Relaxed structures from a DFT study of tricarbonyl(1,3-cyclohexadiene)ruthenium adsorbed on amorphous Al2O3 with 7.2 OH per nm²

They can include metastable forms and reference structures, such as a clean host or a free molecule. Learned potentials proposed many of the starting structures, and made any amorphous part.

A slab (Al36C9H22O64Ru), relaxed in r2SCAN+rVV10 with the first 52 atoms held:
132
Lattice="10.3634 0 0 -0.0736 10.699 0 0 0 33" pbc="T T F"
H 0.559 4.656 5
H 9.607 0.713 5.199
H 5.632 10.403 5.731
O 0.467 5.129 5.829
O 9.748 10.666 5.761
H 9.216 6.821 6.071
O 5.081 10.394 6.52
H 5.85 3.325 6.611
H 1.074 0.032 6.696
O 8.667 6.339 6.703
O 9.895 2.857 6.856
O 7.309 9.059 6.923
O 7.394 1.112 7.008
O 5.21 2.731 7.013
O 2.407 3.369 7.13
Al 9.449 4.684 7.081
Al 1.776 5.05 7.104
O 2.843 6.349 7.106
Al 8.641 10.293 7.097
O 1.708 0.529 7.281
Al 1.059 2.227 7.485
Al 5.694 1.061 7.626
O 7.882 4.029 7.639
O 9.609 8.793 7.656
Al 5.698 9.097 7.78
Al 8.473 2.212 7.85
Al 8.071 7.673 7.858
O 3.776 9.044 8.201
Al 3.864 3.176 8.336
O 0.419 4.942 8.326
O 9.387 0.712 8.424
Al 3.141 7.388 8.432
O 4.031 1.361 8.509
O 6.329 7.542 8.528
Al 2.936 10.63 8.5
O 5.972 10.427 8.972
Al 6.879 4.149 9.114
O 0.801 2.328 9.245
O 5.134 4.168 9.174
Al 10.305 8.272 9.16
O 1.593 7.613 9.329
O 9.011 7.104 9.36
O 7.605 2.534 9.503
O 2.728 4.054 9.619
Al 0.226 0.58 9.739
O 4.096 6.629 9.674
Al 0.954 4.024 9.782
O 1.936 10.629 9.955
O 7.274 5.504 10.122
Al 5.875 6.843 10.183
O 9.971 9.604 10.252
Al 4.009 4.947 10.604
Al 5.895 10.12 10.641
Al 8.887 5.94 10.713
O 10.044 4.546 10.947
Al 8.03 1.816 11.082
Al 1.991 7.262 11.082
O 9.752 1.318 11.221
O 6.378 8.448 11.197
O 4.396 10.536 11.498
O 6.89 0.563 11.575
O 2.481 5.646 11.574
O 5.234 5.97 11.616
O 4.53 3.552 11.745
O 0.266 7.419 11.659
Al 2.561 10.391 11.684
Al 10.1 9.122 11.897
O 2.743 8.53 12.057
O 7.677 3.125 12.184
O 2.321 1.421 12.334
O 8.596 5.929 12.53
O 0.891 10.218 12.529
Al 0.418 1.199 12.718
Al 6.035 3.342 12.748
Al 3.509 2.589 12.822
Al 9.624 4.353 12.805
Al 7.07 8.49 12.879
Al 5.367 0.233 13.034
O 8.82 8.636 12.967
O 0.29 2.915 13.328
Al 2.263 5.349 13.321
Al 5.138 6.134 13.319
Al 9.965 7.02 13.448
O 5.098 1.914 13.488
O 0.539 5.487 13.516
H 1.215 3.254 13.648
O 2.648 3.735 13.797
O 6.485 7.145 13.827
O 6.64 9.99 13.784
O 6.042 4.7 13.889
O 3.501 6.563 13.88
Al 2.86 8.328 13.927
O 3.92 9.97 13.903
O 9.458 0.906 13.972
Al 7.627 5.636 14.212
O 1.004 8.023 14.161
O 8.643 4.131 14.372
Al 8.08 10.621 14.644
Al 9.181 2.51 14.873
O 8.906 6.763 14.937
H 3.944 10.024 14.875
H 0.861 8.293 15.077
O 7.647 1.522 15.375
H 8.633 7.602 15.362
O 3.015 8.618 15.693
H 5.143 2.565 15.808
O 8.504 9.396 15.803
H 6.872 1.757 15.886
H 2.726 2.121 15.959
O 10.176 2.593 16.282
H 3.036 7.862 16.28
O 6.794 5.644 16.358
H 0.152 3.471 16.47
O 1.967 5.335 16.457
H 3.525 0.681 16.575
H 8.98 9.654 16.593
C 3.346 1.745 16.777
C 4.666 2.483 16.781
C 2.931 5.007 16.985
C 5.893 5.228 16.955
H 6.584 2.425 17.93
C 5.499 2.453 17.95
Ru 4.491 4.396 17.908
H 1.612 2.303 17.951
C 2.616 1.91 18.116
H 2.485 0.936 18.602
C 3.394 2.808 19.053
C 4.809 2.634 19.176
C 4.502 5.684 19.33
H 2.871 3.118 19.952
H 5.346 2.741 20.11
O 4.489 6.434 20.195

A slab (Al36C9H22O64Ru), relaxed in r2SCAN+rVV10 with the first 52 atoms held:
132
Lattice="10.3634 0 0 -0.0736 10.699 0 0 0 33" pbc="T T F"
H 0.559 4.656 5
H 9.607 0.713 5.199
H 5.632 10.403 5.731
O 0.467 5.129 5.829
O 9.748 10.666 5.761
H 9.216 6.821 6.071
O 5.081 10.394 6.52
H 5.85 3.325 6.611
H 1.074 0.032 6.696
O 8.667 6.339 6.703
O 9.895 2.857 6.856
O 7.309 9.059 6.923
O 7.394 1.112 7.008
O 5.21 2.731 7.013
O 2.407 3.369 7.13
Al 9.449 4.684 7.081
Al 1.776 5.05 7.104
O 2.843 6.349 7.106
Al 8.641 10.293 7.097
O 1.708 0.529 7.281
Al 1.059 2.227 7.485
Al 5.694 1.061 7.626
O 7.882 4.029 7.639
O 9.609 8.793 7.656
Al 5.698 9.097 7.78
Al 8.473 2.212 7.85
Al 8.071 7.673 7.858
O 3.776 9.044 8.201
Al 3.864 3.176 8.336
O 0.419 4.942 8.326
O 9.387 0.712 8.424
Al 3.141 7.388 8.432
O 4.031 1.361 8.509
O 6.329 7.542 8.528
Al 2.936 10.63 8.5
O 5.972 10.427 8.972
Al 6.879 4.149 9.114
O 0.801 2.328 9.245
O 5.134 4.168 9.174
Al 10.305 8.272 9.16
O 1.593 7.613 9.329
O 9.011 7.104 9.36
O 7.605 2.534 9.503
O 2.728 4.054 9.619
Al 0.226 0.58 9.739
O 4.096 6.629 9.674
Al 0.954 4.024 9.782
O 1.936 10.629 9.955
O 7.274 5.504 10.122
Al 5.875 6.843 10.183
O 9.971 9.604 10.252
Al 4.009 4.947 10.604
Al 5.896 10.115 10.64
Al 8.888 5.941 10.717
O 10.047 4.547 10.951
Al 8.026 1.815 11.084
Al 1.985 7.263 11.079
O 9.748 1.32 11.215
O 6.378 8.444 11.202
O 4.391 10.526 11.491
O 6.887 0.561 11.573
O 2.477 5.647 11.565
O 5.231 5.974 11.621
O 4.528 3.558 11.742
O 0.259 7.414 11.655
Al 2.556 10.389 11.686
Al 10.093 9.119 11.898
O 2.735 8.525 12.06
O 7.673 3.128 12.184
O 2.312 1.421 12.324
O 8.597 5.923 12.537
O 0.882 10.218 12.533
Al 0.402 1.197 12.715
Al 6.032 3.338 12.748
Al 3.502 2.587 12.805
Al 9.627 4.351 12.809
Al 7.065 8.485 12.889
Al 5.355 0.228 13.027
O 8.815 8.625 12.966
O 0.291 2.911 13.332
Al 2.263 5.345 13.303
Al 5.138 6.132 13.326
Al 9.957 7.021 13.449
O 5.087 1.91 13.467
O 0.544 5.492 13.526
H 1.217 3.246 13.649
O 2.649 3.736 13.789
O 6.485 7.138 13.843
O 6.622 9.988 13.783
O 9.418 0.91 13.948
O 6.037 4.693 13.897
O 3.493 6.555 13.886
Al 2.85 8.327 13.93
O 3.891 9.982 13.893
Al 7.629 5.625 14.231
O 0.991 8.032 14.161
O 8.658 4.128 14.378
Al 8.043 10.648 14.658
Al 9.18 2.502 14.877
O 8.907 6.766 14.942
H 3.901 10.066 14.863
H 0.801 8.403 15.031
O 7.612 1.561 15.362
H 8.629 7.604 15.366
H 4.71 2.877 15.493
O 3.019 8.626 15.689
O 8.493 9.42 15.802
H 6.917 1.835 15.964
H 2.985 1.081 16.144
O 10.183 2.479 16.278
H 2.977 7.887 16.295
O 6.96 5.468 16.374
H 4.632 0.611 16.545
C 4.296 2.728 16.481
H 0.252 3.29 16.545
H 3.397 4.747 16.461
H 8.823 9.69 16.66
C 3.838 1.322 16.791
C 3.572 3.837 17.023
C 6.414 4.755 17.106
Ru 5.409 3.597 18.204
H 2.387 0.89 18.348
C 3.44 1.183 18.267
C 3.222 3.712 18.388
C 6.595 2.12 18.497
O 7.244 1.193 18.668
H 4.021 0.398 18.753
H 2.773 4.532 18.936
C 3.633 2.49 19.008
C 5.785 4.571 19.82
H 3.524 2.437 20.086
O 5.991 5.141 20.79

A slab (Al36C9H22O64Ru), relaxed in r2SCAN+rVV10 with the first 52 atoms held:
132
Lattice="10.3634 0 0 -0.0736 10.699 0 0 0 33" pbc="T T F"
H 0.559 4.656 5
H 9.607 0.713 5.199
H 5.632 10.403 5.731
O 0.467 5.129 5.829
O 9.748 10.666 5.761
H 9.216 6.821 6.071
O 5.081 10.394 6.52
H 5.85 3.325 6.611
H 1.074 0.032 6.696
O 8.667 6.339 6.703
O 9.895 2.857 6.856
O 7.309 9.059 6.923
O 7.394 1.112 7.008
O 5.21 2.731 7.013
O 2.407 3.369 7.13
Al 9.449 4.684 7.081
Al 1.776 5.05 7.104
O 2.843 6.349 7.106
Al 8.641 10.293 7.097
O 1.708 0.529 7.281
Al 1.059 2.227 7.485
Al 5.694 1.061 7.626
O 7.882 4.029 7.639
O 9.609 8.793 7.656
Al 5.698 9.097 7.78
Al 8.473 2.212 7.85
Al 8.071 7.673 7.858
O 3.776 9.044 8.201
Al 3.864 3.176 8.336
O 0.419 4.942 8.326
O 9.387 0.712 8.424
Al 3.141 7.388 8.432
O 4.031 1.361 8.509
O 6.329 7.542 8.528
Al 2.936 10.63 8.5
O 5.972 10.427 8.972
Al 6.879 4.149 9.114
O 0.801 2.328 9.245
O 5.134 4.168 9.174
Al 10.305 8.272 9.16
O 1.593 7.613 9.329
O 9.011 7.104 9.36
O 7.605 2.534 9.503
O 2.728 4.054 9.619
Al 0.226 0.58 9.739
O 4.096 6.629 9.674
Al 0.954 4.024 9.782
O 1.936 10.629 9.955
O 7.274 5.504 10.122
Al 5.875 6.843 10.183
O 9.971 9.604 10.252
Al 4.009 4.947 10.604
Al 5.9 10.12 10.643
Al 8.889 5.942 10.715
O 10.045 4.548 10.951
Al 8.031 1.818 11.083
Al 1.984 7.265 11.081
O 9.754 1.323 11.216
O 6.381 8.443 11.196
O 4.399 10.527 11.5
O 6.897 0.562 11.573
O 2.473 5.646 11.561
O 5.229 5.975 11.618
O 0.253 7.41 11.651
Al 2.563 10.392 11.686
O 4.524 3.557 11.752
Al 10.099 9.117 11.898
O 2.731 8.529 12.063
O 7.675 3.127 12.187
O 2.32 1.425 12.334
O 8.593 5.925 12.537
O 0.888 10.219 12.529
Al 0.419 1.203 12.71
Al 3.509 2.59 12.833
Al 6.031 3.334 12.755
Al 9.621 4.351 12.808
Al 7.063 8.479 12.881
Al 5.356 0.228 13.044
O 8.815 8.635 12.972
O 0.291 2.917 13.323
Al 2.259 5.346 13.297
Al 5.13 6.135 13.32
O 5.093 1.912 13.488
O 0.542 5.497 13.527
Al 9.948 7.017 13.453
H 1.208 3.254 13.653
O 2.649 3.744 13.806
O 6.478 7.139 13.84
O 6.63 9.978 13.776
O 6.035 4.699 13.886
O 3.482 6.572 13.868
Al 2.835 8.344 13.939
O 3.895 9.986 13.905
O 9.455 0.905 13.951
Al 7.619 5.619 14.225
O 0.965 8.044 14.164
O 8.647 4.121 14.378
Al 8.079 10.613 14.62
Al 9.165 2.491 14.869
O 8.892 6.751 14.945
H 0.696 8.568 14.929
H 3.868 10.116 14.869
O 7.623 1.509 15.336
H 8.628 7.59 15.374
O 3.009 8.653 15.688
H 6.839 1.718 15.843
O 8.574 9.396 15.765
H 3.232 6.027 16.032
H 2.118 3.751 16.244
O 10.178 2.495 16.266
H 2.606 8.078 16.337
O 6.882 5.439 16.385
H 8.843 9.68 16.64
O 4.889 1.348 16.661
H 10.269 3.322 16.74
C 5.988 4.917 16.906
C 3.041 5.582 17.001
C 4.755 2.411 17.078
C 2.42 4.314 17.12
Ru 4.504 4.162 17.794
H 4.166 7.021 18.124
C 3.549 6.133 18.223
C 2.391 3.777 18.445
H 2.069 2.744 18.532
C 2.718 6.048 19.484
H 1.963 6.843 19.463
C 5.227 3.923 19.552
C 2.048 4.672 19.616
H 0.958 4.779 19.668
H 3.352 6.254 20.349
H 2.348 4.184 20.545
O 5.612 3.818 20.624

A slab (Al36C9H22O64Ru), relaxed in r2SCAN+rVV10 with the first 52 atoms held:
132
Lattice="10.3634 0 0 -0.0736 10.699 0 0 0 33" pbc="T T F"
H 0.559 4.656 5
H 9.607 0.713 5.199
H 5.632 10.403 5.731
O 0.467 5.129 5.829
O 9.748 10.666 5.761
H 9.216 6.821 6.071
O 5.081 10.394 6.52
H 5.85 3.325 6.611
H 1.074 0.032 6.696
O 8.667 6.339 6.703
O 9.895 2.857 6.856
O 7.309 9.059 6.923
O 7.394 1.112 7.008
O 5.21 2.731 7.013
O 2.407 3.369 7.13
Al 9.449 4.684 7.081
Al 1.776 5.05 7.104
O 2.843 6.349 7.106
Al 8.641 10.293 7.097
O 1.708 0.529 7.281
Al 1.059 2.227 7.485
Al 5.694 1.061 7.626
O 7.882 4.029 7.639
O 9.609 8.793 7.656
Al 5.698 9.097 7.78
Al 8.473 2.212 7.85
Al 8.071 7.673 7.858
O 3.776 9.044 8.201
Al 3.864 3.176 8.336
O 0.419 4.942 8.326
O 9.387 0.712 8.424
Al 3.141 7.388 8.432
O 4.031 1.361 8.509
O 6.329 7.542 8.528
Al 2.936 10.63 8.5
O 5.972 10.427 8.972
Al 6.879 4.149 9.114
O 0.801 2.328 9.245
O 5.134 4.168 9.174
Al 10.305 8.272 9.16
O 1.593 7.613 9.329
O 9.011 7.104 9.36
O 7.605 2.534 9.503
O 2.728 4.054 9.619
Al 0.226 0.58 9.739
O 4.096 6.629 9.674
Al 0.954 4.024 9.782
O 1.936 10.629 9.955
O 7.274 5.504 10.122
Al 5.875 6.843 10.183
O 9.971 9.604 10.252
Al 4.009 4.947 10.604
Al 5.894 10.118 10.641
Al 8.89 5.94 10.712
O 10.044 4.544 10.947
Al 8.027 1.814 11.082
Al 1.987 7.26 11.083
O 9.749 1.321 11.213
O 6.38 8.448 11.201
O 4.396 10.53 11.499
O 6.89 0.559 11.576
O 2.478 5.644 11.574
O 5.232 5.973 11.618
O 4.528 3.556 11.74
O 0.259 7.409 11.656
Al 2.56 10.389 11.684
Al 10.1 9.114 11.898
O 2.734 8.53 12.061
O 7.671 3.126 12.179
O 2.318 1.42 12.328
O 8.595 5.919 12.53
O 0.885 10.218 12.53
Al 0.413 1.199 12.706
Al 6.031 3.341 12.745
Al 3.507 2.589 12.81
Al 9.628 4.345 12.803
Al 7.069 8.495 12.886
Al 5.371 0.23 13.036
O 8.821 8.622 12.971
O 0.296 2.912 13.321
Al 2.26 5.35 13.321
Al 5.131 6.14 13.321
O 5.094 1.915 13.474
O 0.536 5.485 13.521
Al 9.954 7.014 13.459
H 1.223 3.252 13.639
O 2.647 3.734 13.793
O 6.484 7.144 13.825
O 6.652 9.999 13.794
O 9.439 0.915 13.947
O 6.041 4.702 13.883
O 3.493 6.567 13.879
Al 2.85 8.332 13.934
O 3.922 9.976 13.905
Al 7.624 5.62 14.179
O 0.986 8.022 14.161
O 8.642 4.114 14.369
Al 8.094 10.62 14.664
Al 9.203 2.503 14.882
O 8.879 6.733 14.948
H 3.929 10.046 14.877
H 0.819 8.354 15.052
H 8.607 7.57 15.377
O 7.693 1.507 15.452
H 5.23 2.211 15.699
O 3.001 8.648 15.686
O 8.541 9.381 15.797
H 2.712 2.276 15.933
H 7.184 1.637 16.254
O 10.246 2.589 16.258
H 2.868 7.926 16.299
H 0.155 3.478 16.494
O 6.566 5.592 16.493
O 1.907 5.742 16.558
H 8.98 9.625 16.612
C 4.769 2.171 16.678
C 3.357 2.193 16.8
C 5.634 5.053 16.913
C 2.799 5.138 16.959
Ru 4.205 4.041 17.648
C 5.475 2.254 17.931
H 6.551 2.424 17.896
C 2.858 2.303 18.132
H 1.792 2.486 18.219
H 5.334 0.378 18.952
C 5.005 1.413 19.1
H 3.046 0.47 19.198
C 3.477 1.477 19.238
C 4.248 4.658 19.458
H 5.49 1.764 20.013
H 3.193 1.895 20.205
O 4.278 4.956 20.563
